Relaxed surfaces of Mn7W2N9 (C2)

Miller indices refer to the conventional cell with roughly a = 10.3 Å, b = 4.6 Å, c = 9.8 Å, beta = 108.4°. A slab's termination, or an adsorbate's site, needn't be the most stable one. Unless it was free, the lattice is the bulk crystal's, which may come from another functional.

A (100) slab (28 Mn, 36 N and 8 W atoms, net moment 0.6 μB), relaxed in r2SCAN with the first 36 atoms held:
72
Lattice="4.5688 0 0 0 9.8355 0 0 0 32.9412" pbc="T T F"
N 1.192 8.172 12.282
Mn 4.567 0 12.41
Mn 0.012 3.341 12.416
N 1.141 4.918 12.41
Mn 0.012 6.494 12.404
N 1.192 1.663 12.539
Mn 2.274 4.903 13.992
Mn 2.287 8.237 13.986
N 3.364 0.115 14.086
W 2.284 1.66 14.079
N 3.375 3.191 14.077
N 3.489 6.575 14.116
N 1.204 1.657 15.617
N 1.079 8.116 15.647
Mn 4.558 3.329 15.741
N 1.091 5.041 15.656
W 0 6.572 15.654
Mn 0.003 9.83 15.747
N 3.477 6.569 17.194
Mn 2.296 1.738 17.329
N 3.425 3.314 17.322
Mn 2.296 4.891 17.316
Mn 2.283 8.232 17.322
N 3.477 0.06 17.451
Mn 4.558 3.299 18.904
Mn 0.003 6.634 18.898
W 0 0.056 18.991
N 1.091 1.588 18.989
N 1.204 4.972 19.028
N 1.079 8.347 18.998
N 3.489 0.053 20.529
N 3.375 3.437 20.568
W 2.284 4.969 20.566
N 3.364 6.513 20.559
Mn 2.274 1.726 20.653
Mn 2.287 8.227 20.659
N 3.308 6.664 7.436
N 3.319 9.694 7.438
Mn 2.419 1.496 7.67
N 3.403 3.253 7.678
Mn 2.422 5.016 7.661
Mn 2.487 8.179 7.763
Mn 4.53 6.525 9
Mn 4.533 9.829 8.999
N 1.044 1.696 9.135
W 4.537 3.26 9.136
N 1.041 4.822 9.118
N 1.219 8.178 9.174
N 3.487 3.26 10.709
N 3.372 9.716 10.748
Mn 2.272 1.602 10.823
Mn 2.266 4.928 10.815
N 3.377 6.654 10.752
W 2.3 8.178 10.756
N 1.191 4.97 22.105
Mn 0.018 0.146 22.221
N 1.126 1.728 22.227
Mn 0.002 6.633 22.219
Mn 0.011 3.302 22.275
N 1.177 8.304 22.336
N 3.342 0.018 23.883
Mn 2.237 1.704 23.851
N 3.397 3.382 23.913
Mn 2.252 5.055 23.85
N 3.339 6.741 23.895
W 2.267 8.303 23.89
Mn 0.139 0.186 25.342
W 0.012 3.391 25.376
Mn 0.128 6.612 25.369
N 1.176 8.31 25.379
N 1.045 1.897 25.487
N 1.038 4.898 25.454

A (001) slab (28 Mn, 36 N and 8 W atoms), relaxed in r2SCAN:
72
Lattice="4.5688 0 0 0 10.3345 0 0 0 33.4398" pbc="T T F"
Mn 2.02 5.276 7.745
N 1.035 3.643 7.976
N 3.366 8.456 8.166
Mn 2.135 2.036 8.526
Mn 0.007 7.099 8.679
N 1.355 0.348 8.95
N 3.445 5.571 8.994
W 4.556 4.084 9.46
W 2.349 9.199 9.462
N 3.535 2.573 9.907
N 1.168 7.807 10.066
Mn 0.101 0.954 10.43
Mn 2.193 6.175 10.593
N 3.458 9.71 10.944
N 1.063 4.504 10.953
Mn 2.288 2.977 11.552
Mn 4.531 8.199 11.63
N 1.163 1.466 11.995
N 3.406 6.708 12.045
Mn 4.535 5.216 12.519
Mn 2.311 10.318 12.508
N 3.388 3.651 13.13
N 1.11 8.809 13.186
Mn 0.03 2.009 13.492
Mn 2.298 7.193 13.588
N 3.51 0.421 14.145
N 1.205 5.575 14.142
W 2.302 4.121 14.601
W 0.015 9.295 14.639
N 1.212 2.657 15.06
N 3.498 7.837 15.139
Mn 2.307 1.066 15.675
Mn 0.021 6.226 15.696
N 3.375 4.606 16.072
N 1.1 9.792 16.097
Mn 0.009 3.037 16.684
Mn 2.294 8.24 16.75
N 3.385 1.484 17.336
N 1.091 6.67 17.362
Mn 2.305 5.051 17.738
Mn 0.022 10.21 17.758
N 1.214 3.439 18.294
N 3.497 8.62 18.374
W 2.299 1.982 18.795
W 0.018 7.155 18.832
N 1.226 0.521 19.288
N 3.489 5.702 19.292
Mn 0.014 4.083 19.846
Mn 2.315 9.267 19.941
N 3.394 2.468 20.247
N 1.103 7.626 20.303
Mn 0.026 0.958 20.925
Mn 2.251 6.06 20.915
N 1.121 4.568 21.389
N 3.447 9.811 21.438
Mn 2.247 3.077 21.804
Mn 0.004 8.299 21.882
N 1.174 1.566 22.489
N 3.347 6.773 22.481
Mn 4.478 5.102 22.842
Mn 2.386 10.323 23.002
N 3.452 3.469 23.369
N 1.251 8.704 23.526
W 0.064 2.077 23.971
W 2.272 7.192 23.973
N 1.162 5.705 24.44
N 3.639 0.594 24.483
Mn 2.291 4.176 24.755
Mn 4.42 9.241 24.907
N 1.081 2.819 25.266
N 3.32 7.633 25.458
Mn 4.305 6.001 25.688

A (110) slab (42 Mn, 54 N and 12 W atoms), relaxed in r2SCAN with the first 42 atoms held:
108
Lattice="9.8355 0 0 -3.2071 10.8346 0 0 0 27.0487" pbc="T T F"
N 0.115 0.101 11.387
N 3.191 0.088 11.393
N -1.488 5.518 11.387
N 1.588 5.505 11.393
N 6.575 0.076 11.513
N 4.972 5.493 11.513
Mn 1.738 3.491 11.786
Mn 4.891 3.48 11.781
Mn 8.232 3.492 11.771
Mn 0.134 8.909 11.786
Mn 3.287 8.898 11.781
Mn 6.628 8.909 11.771
N 6.569 2.872 12.8
N 3.314 3.01 12.807
N 4.965 8.289 12.8
N 1.711 8.427 12.807
N 0.06 3.104 12.908
N -1.544 8.521 12.908
W 6.572 1.015 13.141
W 4.969 6.432 13.141
Mn -0.005 1.098 13.182
Mn 3.329 1.098 13.168
Mn -1.609 6.515 13.182
Mn 1.726 6.515 13.168
N 5.041 0.556 14.131
N 8.116 0.553 14.116
N 3.437 5.974 14.131
N 6.513 5.97 14.116
N 1.657 0.473 14.217
N 0.053 5.89 14.217
W 0.056 4.04 14.548
Mn 3.299 3.966 14.501
Mn 6.634 3.955 14.511
Mn 1.696 9.383 14.501
Mn 5.03 9.372 14.511
W -1.547 9.457 14.548
N 1.588 3.579 15.536
N 8.347 3.592 15.53
N -0.016 8.996 15.536
N 6.744 9.009 15.53
N 4.972 3.567 15.655
N 3.368 8.984 15.655
N 6.576 2.04 7.424
N 4.973 7.458 7.424
Mn 6.552 0.161 7.705
Mn 4.948 5.578 7.705
Mn -0.014 0.116 7.942
Mn -1.618 5.533 7.942
Mn 1.757 5.036 8.059
Mn 0.153 10.453 8.059
N 3.479 4.74 8.583
N 6.556 4.858 8.578
N 1.876 10.157 8.583
N 4.952 10.275 8.578
N -0.006 4.876 8.752
N -1.61 10.293 8.752
W 6.568 2.964 8.948
W 4.965 8.382 8.948
Mn -0.006 2.872 9.177
Mn 3.365 2.902 9.179
Mn -1.61 8.289 9.177
Mn 1.762 8.319 9.178
N 5.071 2.428 9.998
N 8.098 2.476 9.979
N 3.468 7.846 9.998
N 6.495 7.893 9.979
N 1.677 2.379 10.118
N 0.074 7.796 10.118
Mn 4.912 0.419 10.33
Mn 3.308 5.836 10.33
W 1.657 0.525 10.397
Mn 8.237 0.486 10.374
W 0.053 5.942 10.397
Mn 6.634 5.904 10.374
Mn 1.718 1.556 15.939
Mn 8.225 1.56 15.933
Mn 0.114 6.973 15.939
Mn 6.621 6.977 15.933
Mn 4.95 1.564 15.963
Mn 3.346 6.981 15.963
N 6.588 0.945 17.014
N 3.336 1.099 17.022
N 0.049 1.158 16.981
N 4.984 6.362 17.014
N 1.733 6.516 17.022
N -1.554 6.575 16.981
W 4.981 4.472 17.319
Mn 1.683 4.567 17.342
Mn 8.233 4.602 17.329
W 3.378 9.89 17.319
Mn 0.079 9.984 17.342
Mn 6.63 10.019 17.329
N 0.039 3.945 18.187
N 3.414 3.957 18.207
N 6.51 3.953 18.166
N -1.565 9.363 18.187
N 1.811 9.374 18.207
N 4.907 9.37 18.166
Mn 3.027 2.191 18.437
Mn 1.423 7.608 18.437
Mn 6.933 2.111 18.601
Mn 5.329 7.528 18.601
W 0.126 2.145 18.655
W -1.478 7.562 18.655
N 1.79 1.779 19.537
N 0.187 7.196 19.537
N 8.483 1.733 19.582
N 6.88 7.151 19.582

A (111) slab (42 Mn, 54 N and 12 W atoms), relaxed in r2SCAN with the first 42 atoms held:
108
Lattice="10.8449 0 0 -0.9838 11.2564 0 0 0 25.187" pbc="T T F"
N 8.831 2.7 10.394
N 8.339 8.328 10.394
Mn 8.432 0.691 10.584
Mn 7.94 6.319 10.584
N 6.418 0.615 10.988
Mn 5.393 4.282 10.986
N 5.927 6.243 10.988
Mn 4.901 9.91 10.986
N 3.487 4.112 11.304
N 2.996 9.74 11.304
Mn 3.024 2.227 11.434
Mn 2.532 7.855 11.434
N 0.995 1.924 11.72
N 0.503 7.553 11.72
W 0.543 0.103 11.825
W 0.051 5.732 11.825
N 9.041 5.578 12.115
N 8.549 11.206 12.115
Mn 8.429 3.606 12.207
Mn 7.937 9.235 12.207
N 6.417 3.308 12.478
N 5.925 8.936 12.478
W 5.961 1.48 12.592
W 5.469 7.108 12.592
N 4.112 1.313 12.893
N 3.62 6.941 12.893
Mn 2.997 4.994 12.967
Mn 2.505 10.622 12.967
N 0.98 4.932 13.251
N 0.488 10.56 13.251
Mn 0.609 2.919 13.449
Mn 0.117 8.547 13.449
Mn 8.914 0.889 13.838
N 9.434 2.848 13.827
Mn 8.422 6.517 13.838
N 8.942 8.476 13.827
N 6.906 0.678 14.011
N 6.414 6.306 14.011
Mn 6.015 4.297 14.201
Mn 5.523 9.925 14.201
N 4.002 4.221 14.604
N 3.51 9.849 14.604
N 8.2 2.596 7.436
N 7.707 8.224 7.436
Mn 7.811 0.784 7.633
Mn 7.319 6.411 7.633
N 6.102 0.22 7.799
N 5.61 5.847 7.798
N 2.941 3.898 8.12
Mn 4.807 4.275 8.147
N 2.449 9.526 8.121
Mn 4.315 9.903 8.147
W 2.437 2.152 8.312
W 1.945 7.78 8.313
N 0.64 1.924 8.475
N 0.147 7.552 8.475
Mn 10.799 0.112 8.75
Mn 10.308 5.739 8.75
N 8.389 5.33 8.784
N 7.897 10.957 8.784
W 7.86 3.481 8.954
W 7.367 9.108 8.954
Mn 5.429 1.333 9.303
N 5.98 3.304 9.277
Mn 4.937 6.961 9.303
N 5.488 8.932 9.277
N 3.437 1.261 9.612
N 2.945 6.889 9.612
Mn 2.534 4.92 9.836
Mn 2.041 10.549 9.837
Mn 0.002 2.887 10.166
N 0.507 4.853 10.208
Mn -0.49 8.515 10.166
N 0.015 10.481 10.208
Mn 3.55 2.233 14.697
Mn 3.058 7.861 14.697
N 1.605 2.121 15.019
N 1.113 7.749 15.019
Mn 1.155 0.201 15.113
Mn 0.663 5.829 15.114
N 9.464 5.561 15.419
N 8.972 11.189 15.419
W 8.961 3.726 15.451
W 8.469 9.355 15.451
Mn 6.486 1.616 15.678
N 7.093 3.549 15.749
Mn 5.994 7.245 15.678
N 6.601 9.177 15.749
N 4.57 1.22 16.186
N 4.077 6.848 16.187
W 3.612 4.999 16.284
W 3.121 10.628 16.284
Mn 0.913 3.141 16.394
Mn 0.421 8.771 16.394
N 1.775 4.795 16.519
N 1.284 10.425 16.519
N 9.881 2.812 16.766
N 9.39 8.44 16.766
Mn 9.032 0.986 16.874
Mn 8.54 6.614 16.874
Mn 6.487 4.883 17.157
Mn 5.996 10.512 17.157
N 7.152 1.143 17.461
N 4.669 4.113 17.536
N 6.66 6.771 17.461
N 4.178 9.742 17.536
Mn 5.474 2.325 17.746
Mn 4.982 7.954 17.746
